Relaxed structures from a DFT study of HN(CH3)2 adsorbed on Si-terminated hexagonal MoSi2(10-11)

They can include metastable forms and reference structures, such as a clean host or a free molecule. Learned potentials proposed many of the starting structures, and made any amorphous part.

A slab (C2H7Mo18NSi42), relaxed in rev-vdW-DF2 with the first 27 atoms held:
70
Lattice="10.3614 0 0 -1.1248 10.3002 0 0 0 22.5" pbc="T T F"
Si 4.466 0.665 6
Si 9.451 2.389 6.018
Si 7.545 4.098 6
Si 2.169 5.822 6.018
Si 0.262 7.532 6
Si 5.248 9.255 6.018
Si 1.502 1.751 6.596
Si 4.58 5.184 6.596
Si 7.659 8.617 6.596
Si 7.383 1.099 7.139
Mo 5.476 2.832 7.148
Si 0.1 4.532 7.139
Mo 8.555 6.265 7.148
Si 3.179 7.965 7.139
Mo 1.273 9.699 7.148
Mo 9.818 0.487 7.717
Mo 2.536 3.92 7.717
Mo 5.614 7.354 7.717
Si 3.408 1.566 8.296
Mo 8.417 3.292 8.287
Si 6.487 4.999 8.296
Mo 1.134 6.726 8.287
Si -0.796 8.433 8.296
Mo 4.213 10.159 8.287
Si 0.491 2.657 8.839
Si 3.57 6.09 8.839
Si 6.649 9.524 8.839
Si 1.391 0.368 9.376
Si 6.364 2.106 9.428
Si 4.47 3.805 9.37
Si 9.446 5.542 9.434
Si 7.548 7.238 9.368
Si 2.153 8.967 9.429
Si 8.767 1.486 10.086
Si 1.49 4.907 10.069
Si 4.563 8.347 10.078
Mo 2.34 2.554 10.478
Mo 5.418 5.99 10.479
Mo 8.504 9.426 10.478
Si 4.271 0.836 10.584
Si 7.353 4.275 10.578
Si 0.067 7.682 10.635
Mo 6.699 0.198 11.175
Mo 9.782 3.633 11.19
Mo 2.509 7.059 11.162
Mo 5.255 3.054 11.613
Mo 8.33 6.49 11.588
Mo 1.051 9.916 11.62
Si 0.307 1.272 11.837
Si 3.387 4.72 11.822
Si 6.475 8.154 11.816
Si 7.654 2.431 12.237
Si 3.459 9.271 12.219
Si 0.384 5.797 12.352
Si 8.738 0.049 12.826
Si 3.244 1.721 12.822
Si 1.497 3.404 12.788
Si 6.306 5.158 12.819
Si 4.601 6.898 12.812
Si 9.294 8.621 12.81
N 0.413 6.114 14.372
H 0.028 7.078 14.359
H 8.831 5.297 14.557
H 2.374 6.873 14.565
H 2.178 5.162 15.043
H -0.197 4.216 15.072
C -0.566 5.251 15.081
C 1.717 6.158 15.074
H 9.68 5.597 16.119
H 1.564 6.468 16.119

A slab (C2H7Mo18NSi42), relaxed in rev-vdW-DF2 with the first 27 atoms held:
70
Lattice="10.3614 0 0 -1.1248 10.3002 0 0 0 22.5" pbc="T T F"
Si 4.466 0.665 6
Si 9.451 2.389 6.018
Si 7.545 4.098 6
Si 2.169 5.822 6.018
Si 0.262 7.532 6
Si 5.248 9.255 6.018
Si 1.502 1.751 6.596
Si 4.58 5.184 6.596
Si 7.659 8.617 6.596
Si 7.383 1.099 7.139
Mo 5.476 2.832 7.148
Si 0.1 4.532 7.139
Mo 8.555 6.265 7.148
Si 3.179 7.965 7.139
Mo 1.273 9.699 7.148
Mo 9.818 0.487 7.717
Mo 2.536 3.92 7.717
Mo 5.614 7.354 7.717
Si 3.408 1.566 8.296
Mo 8.417 3.292 8.287
Si 6.487 4.999 8.296
Mo 1.134 6.726 8.287
Si -0.796 8.433 8.296
Mo 4.213 10.159 8.287
Si 0.491 2.657 8.839
Si 3.57 6.09 8.839
Si 6.649 9.524 8.839
Si 1.39 0.372 9.372
Si 6.366 2.103 9.438
Si 4.468 3.803 9.369
Si 9.439 5.536 9.425
Si 7.548 7.237 9.372
Si 2.162 8.974 9.429
Si 8.772 1.476 10.085
Si 1.484 4.91 10.076
Si 4.564 8.358 10.088
Mo 2.335 2.554 10.486
Mo 5.422 5.994 10.476
Mo 8.502 9.419 10.475
Si 4.279 0.843 10.585
Si 7.351 4.259 10.602
Si 0.074 7.701 10.577
Mo 6.712 0.2 11.208
Mo 9.785 3.627 11.16
Mo 2.5 7.064 11.179
Mo 5.249 3.064 11.594
Mo 8.335 6.479 11.611
Mo 1.056 9.918 11.613
Si 0.307 1.285 11.838
Si 3.383 4.714 11.815
Si 6.458 8.126 11.824
Si 0.384 5.834 12.214
Si 3.456 9.293 12.243
Si 7.631 2.44 12.358
Si 3.23 1.727 12.826
Si 1.501 3.453 12.831
Si 6.258 5.176 12.793
Si 4.544 6.892 12.83
Si -0.933 8.563 12.809
Si 7.673 10.23 12.782
N 7.905 2.461 14.4
H 8.629 1.723 14.465
H 9.321 4.031 14.46
H 6.382 1.014 14.661
H 5.884 2.701 14.957
C 8.456 3.682 15.037
H 7.69 4.467 15.04
C 6.693 1.971 15.101
H 8.757 3.451 16.07
H 6.906 1.844 16.173

A slab (C2H7Mo18NSi42), relaxed in rev-vdW-DF2 with the first 27 atoms held:
70
Lattice="10.3614 0 0 -1.1248 10.3002 0 0 0 22.5" pbc="T T F"
Si 4.466 0.665 6
Si 9.451 2.389 6.018
Si 7.545 4.098 6
Si 2.169 5.822 6.018
Si 0.262 7.532 6
Si 5.248 9.255 6.018
Si 1.502 1.751 6.596
Si 4.58 5.184 6.596
Si 7.659 8.617 6.596
Si 7.383 1.099 7.139
Mo 5.476 2.832 7.148
Si 0.1 4.532 7.139
Mo 8.555 6.265 7.148
Si 3.179 7.965 7.139
Mo 1.273 9.699 7.148
Mo 9.818 0.487 7.717
Mo 2.536 3.92 7.717
Mo 5.614 7.354 7.717
Si 3.408 1.566 8.296
Mo 8.417 3.292 8.287
Si 6.487 4.999 8.296
Mo 1.134 6.726 8.287
Si -0.796 8.433 8.296
Mo 4.213 10.159 8.287
Si 0.491 2.657 8.839
Si 3.57 6.09 8.839
Si 6.649 9.524 8.839
Si 1.386 0.372 9.378
Si 6.363 2.08 9.42
Si 4.47 3.802 9.385
Si 9.453 5.54 9.421
Si 7.544 7.238 9.374
Si 2.162 8.982 9.419
Si 8.779 1.475 10.078
Si 1.482 4.899 10.061
Si 4.564 8.344 10.078
Mo 2.344 2.553 10.482
Si 7.384 4.232 10.496
Mo 8.507 9.424 10.483
Si 4.283 0.83 10.582
Mo 5.412 5.969 10.562
Si 0.06 7.708 10.569
Mo 2.46 7.07 11.124
Mo 6.711 0.193 11.179
Mo 9.794 3.619 11.186
Mo 5.273 3.029 11.629
Mo 8.363 6.469 11.607
Mo 1.064 9.915 11.613
Si 0.316 1.269 11.839
Si 3.353 4.688 11.787
Si 6.506 8.138 11.849
Si 7.696 2.366 12.224
Si 0.396 5.842 12.2
Si 3.441 9.294 12.282
Si 6.654 4.911 12.709
Si 4.434 7.088 12.667
Si 3.215 1.718 12.812
Si 1.518 3.45 12.844
Si 9.399 8.599 12.819
Si 7.649 10.298 12.847
H 4.611 5.447 14.492
N 4.39 6.458 14.543
H 2.314 6.038 14.582
H 6.427 6.95 14.889
H 2.764 7.68 15.128
C 3.044 6.619 15.16
C 5.447 7.139 15.347
H 5.246 8.218 15.339
H 3.075 6.267 16.201
H 5.428 6.758 16.378
